Monoclinic SrPbZr3O8 from first principles

This crystal was built from Sr2Zr3O8 (C2/m; itself a constructed crystal) by replacing 50% of the Sr by Pb in an ordered pattern.

Method
Our DFT code relaxed the cell in HSE06, with our DFT code's soft PAW datasets, plane waves to 420 eV, Gaussian smearing of 0.02 eV, and energies, forces and stresses corrected to twice the k-points along each axis by r2SCAN's change. A copy was also relaxed with r2SCAN (our DFT code) and the machine-learned potential MACE-MPA-0.

Computing times, on virtual CPUs of a shared AMD EPYC server
Method | k-points | One run
HSE06 (our DFT code) | 3×3×3 | 1.7 min on 1 CPU
r2SCAN (our DFT code) | 5×5×6 | 2.6 min on 1 CPU
LAK (VASP) | 5×5×6 | not given
LC-ωPBE (our DFT code) | 3×3×3 | 2.5 min on 1 CPU
MACE-MPA-0 | n/a | under 1 s on 1 CPU
One run is the wall time to compute the 13-atom cell from scratch, at fixed geometry with those k-points, plus any analysis of its bands, orbitals and charges, which differs between methods. Semilocal runs correct the energies, forces and stresses of HSE06 (our DFT code) and LC-ωPBE (our DFT code) for a coarse k-mesh, and a single run's time leaves them out.

Spin-orbit coupling is left out of the properties listed below, though the crystal holds Pb. The HSE06 k-mesh is coarse, which can put its gap about 0.05 eV off.

Structure
data_SrPbZr3O8
_symmetry_space_group_name_H-M 'Cm'
_symmetry_Int_Tables_number 8
_cell_length_a 12.066
_cell_length_b 6.515
_cell_length_c 5.514
_cell_angle_alpha 90
_cell_angle_beta 110.55
_cell_angle_gamma 90
loop_
_atom_site_label
_atom_site_fract_x
_atom_site_fract_y
_atom_site_fract_z
O1 0.0893 0 0.3972
O2 0.9053 0 0.5916
O3 0.4006 0 0.5489
O4 0.6013 0 0.45
O5 0.0949 0.2242 0.8923
O6 0.3955 0.2804 0.109
Pb1 0.297 0 0.8497
Sr1 0.7207 0 0.1609
Zr1 0.9988 0 0.9943
Zr2 0.0031 0.2608 0.5025

Properties
Method | Band gap (eV) | Formation energy (eV/atom) | Volume per atom (Å³) | Bulk modulus (GPa)
HSE06 | 4.79 | −3.083 | 15.61 | 100
r2SCAN | 3.88 | −3.231 | 15.64 | 103
MACE-MPA-0 | n/a | −3.089 | 16.17 | 94

In HSE06 the gap is indirect. LC-ωPBE typically makes a semiconductor's gap 4.5 eV too wide. The hybrid LC-ωPBE in our DFT code disagrees on the band gap, giving 10.05 eV.

Stability
At 0 K, PBEsol in our DFT code finds no imaginary vibration at the zone centre.